Relaxed crystal structures

SmPd2P2 (I4/mmm), relaxed in r2SCAN:
{"group": "I4/mmm", "cell": {"a": 4.119, "c": 9.916}, "sites": [["Sm", "2a", 0, 0, 0], ["Pd", "4d", 0, 0.5, 0.25], ["P", "4e", 0, 0, 0.3883]]}

SmPd2Sb2 (P4/nmm), relaxed in r2SCAN:
{"group": "P4/nmm", "origin": 2, "cell": {"a": 4.564, "c": 10.723}, "sites": [["Sm", "2c", 0.25, 0.25, 0.2333], ["Pd", "2a", 0.75, 0.25, 0], ["Pd", "2c", 0.25, 0.25, 0.6316], ["Sb", "2b", 0.75, 0.25, 0.5], ["Sb", "2c", 0.25, 0.25, 0.871]]}

SmAu2Ge2 (I4/mmm), relaxed in r2SCAN:
{"group": "I4/mmm", "cell": {"a": 4.382, "c": 10.48}, "sites": [["Sm", "2a", 0, 0, 0], ["Au", "4d", 0, 0.5, 0.25], ["Ge", "4e", 0, 0, 0.3845]]}

SmAu2Ge2 (I4/mmm), relaxed in PBEsol:
{"group": "I4/mmm", "cell": {"a": 4.34, "c": 10.434}, "sites": [["Sm", "2a", 0, 0, 0], ["Au", "4d", 0, 0.5, 0.25], ["Ge", "4e", 0, 0, 0.3845]]}

SmAl2Sn2 (P-3m1), relaxed in r2SCAN:
{"group": "P-3m1", "cell": {"a": 4.668, "c": 6.831}, "sites": [["Sm", "1a", 0, 0, 0], ["Al", "2d", "1/3", "2/3", 0.6709], ["Sn", "2d", "1/3", "2/3", 0.2688]]}

SmAg2Sn2 (I4/mmm), relaxed in r2SCAN:
{"group": "I4/mmm", "cell": {"a": 4.44, "c": 12.056}, "sites": [["Sm", "2a", 0, 0, 0], ["Ag", "4d", 0, 0.5, 0.25], ["Sn", "4e", 0, 0, 0.3859]]}

SmZn2Ge2 (I4/mmm), relaxed in PBE:
{"group": "I4/mmm", "cell": {"a": 4.108, "c": 11.51}, "sites": [["Sm", "2a", 0, 0, 0], ["Zn", "4d", 0, 0.5, 0.25], ["Ge", "4e", 0, 0, 0.3879]]}

SmPd2As2 (I4/mmm), relaxed in r2SCAN:
{"group": "I4/mmm", "cell": {"a": 4.25, "c": 10.399}, "sites": [["Sm", "2a", 0, 0, 0], ["Pd", "4d", 0, 0.5, 0.25], ["As", "4e", 0, 0, 0.3815]]}

SmAu2Ge2 (P4/nmm), relaxed in r2SCAN:
{"group": "P4/nmm", "origin": 2, "cell": {"a": 4.356, "c": 10.71}, "sites": [["Sm", "2c", 0.25, 0.25, 0.2402], ["Au", "2a", 0.75, 0.25, 0], ["Au", "2c", 0.25, 0.25, 0.6351], ["Ge", "2b", 0.75, 0.25, 0.5], ["Ge", "2c", 0.25, 0.25, 0.8653]]}

SmAu2Ge2 (P21/m), relaxed in r2SCAN:
{"group": "P2_1/m", "cell": {"a": 4.311, "b": 4.324, "c": 10.918, "beta": 87.63}, "sites": [["Sm", "2e", 0.2131, 0.25, 0.2379], ["Au", "2e", 0.7437, 0.25, 0.0004], ["Au", "2e", 0.3355, 0.25, 0.64], ["Ge", "2e", 0.8075, 0.25, 0.4934], ["Ge", "2e", 0.2575, 0.25, 0.865]]}
